Relaxed surfaces of In2O3 (Pbcn)

Miller indices refer to the conventional cell with roughly a = 8.0 Å, b = 5.5 Å, c = 5.6 Å. A slab's termination, or an adsorbate's site, needn't be the most stable one. Unless it was free, the lattice is the bulk crystal's, which may come from another functional.

A (101) slab (24 In and 36 O atoms), relaxed in r2SCAN+rVV10:
60
Lattice="5.5018 0 0 0 9.7212 0 0 0 27.6454" pbc="T T F"
O 3.518 1.04 7.678
O 0.309 2.647 7.793
O 3.084 7.521 7.837
In 1.505 0.976 7.947
O 0.878 5.795 8.031
In 4.416 6.081 8.005
O 0.62 8.866 8.047
In 4.171 9.089 8.723
In 1.445 3.998 8.906
O 3.472 4.487 8.912
In 4.264 2.446 9.314
In 1.486 7.378 9.393
O 2.195 2.125 9.747
O 4.879 7.254 10.137
O 5 0.672 10.308
O 2.565 8.97 10.298
O 0.088 3.928 10.476
In 4.084 5.388 11.032
In 1.42 0.854 11.229
O 2.094 6.157 11.15
In 4.125 8.83 11.806
O 3.263 3.648 11.952
In 1.297 4.161 12.307
O 0.577 9.02 12.626
O 3.003 0.713 12.7
O 0.607 2.209 12.736
O 5.298 5.639 12.729
In 1.38 7.103 13.096
In 4.098 2.401 13.383
O 3.4 7.668 13.47
O 2.102 5.213 14.175
In 1.404 0.759 14.263
In 4.122 5.779 14.55
O 4.895 0.952 14.91
O 2.498 2.447 14.946
O 0.203 7.243 14.917
O 4.925 3.861 15.02
In 4.205 8.72 15.338
O 2.239 9.233 15.693
In 1.376 4.051 15.839
In 4.082 2.306 16.417
O 3.408 6.724 16.495
In 1.417 7.494 16.613
O 5.413 8.953 17.17
O 0.502 2.488 17.338
O 2.936 3.911 17.347
O 0.623 5.628 17.508
O 3.307 1.035 17.898
In 1.238 0.714 18.331
In 4.015 5.503 18.252
O 2.03 8.394 18.733
In 4.057 8.883 18.74
In 1.331 3.793 18.922
O 4.882 4.016 19.598
In 1.086 6.8 19.64
O 4.624 7.086 19.615
In 3.997 2.184 19.698
O 2.417 5.361 19.808
O 5.193 0.513 19.853
O 1.983 2.121 19.968
